Relaxed structures: SrMg2Ag

The outermost plane of Mg on both faces of a (001) film of SrMg2Ag was replaced by Li, Zn or Cd. The film has 12 atoms in its cell. They relaxed, at the in-plane lattice that an earlier step gave it.

A (001) film of SrMg2Ag, about 13 Å thick, relaxed in PBEsol (VASP):
12
Lattice="6.0139 0.0001 0 -1.6373 4.1245 0 0 0 24.6988" pbc="T T F"
Mg 3.537 1.404 6.656
Sr 0.603 0.239 8.132
Ag 2.032 3.194 8.157
Mg 3.589 1.425 9.82
Mg 0.788 2.7 10.718
Ag 2.358 0.936 12.349
Sr 3.788 3.891 12.349
Mg 0.788 2.7 13.981
Mg 3.589 1.425 14.879
Ag 2.032 3.194 16.542
Sr 0.603 0.239 16.567
Mg 3.537 1.404 18.043

A (001) film of SrMg2Ag, about 13 Å thick, with Li for the outermost Mg, relaxed in PBEsol (VASP):
12
Lattice="6.0139 0.0001 0 -1.6373 4.1245 0 0 0 24.3886" pbc="T T F"
Li 3.453 1.371 6.448
Sr 0.618 0.245 7.964
Ag 2.042 3.198 8.023
Mg 3.609 1.433 9.588
Mg 0.805 2.707 10.562
Ag 2.39 0.949 12.194
Sr 3.799 3.895 12.194
Mg 0.805 2.707 13.827
Mg 3.609 1.433 14.8
Sr 0.618 0.245 16.425
Ag 2.042 3.198 16.366
Li 3.453 1.371 17.94

A (001) film of SrMg2Ag, about 13 Å thick, with Zn for the outermost Mg, relaxed in PBEsol (VASP):
12
Lattice="6.0139 0.0001 0 -1.6373 4.1245 0 0 0 24.3886" pbc="T T F"
Zn 3.64 1.445 6.958
Sr 0.625 0.248 7.75
Ag 2.051 3.201 8.086
Mg 3.573 1.418 9.733
Mg 0.711 2.67 10.536
Ag 2.303 0.914 12.194
Sr 3.739 3.871 12.194
Mg 0.711 2.67 13.852
Mg 3.573 1.418 14.655
Ag 2.051 3.201 16.303
Sr 0.625 0.248 16.638
Zn 3.64 1.445 17.43

A (001) film of SrMg2Ag, about 13 Å thick, with Cd for the outermost Mg, relaxed in PBEsol (VASP):
12
Lattice="6.0139 0.0001 0 -1.6373 4.1245 0 0 0 24.3886" pbc="T T F"
Cd 3.665 1.455 6.639
Sr 0.623 0.247 7.813
Ag 2.019 3.189 8.112
Mg 3.577 1.42 9.704
Mg 0.711 2.67 10.55
Ag 2.314 0.919 12.194
Sr 3.738 3.871 12.194
Mg 0.711 2.67 13.839
Mg 3.577 1.42 14.684
Ag 2.019 3.189 16.277
Sr 0.623 0.247 16.576
Cd 3.665 1.455 17.749
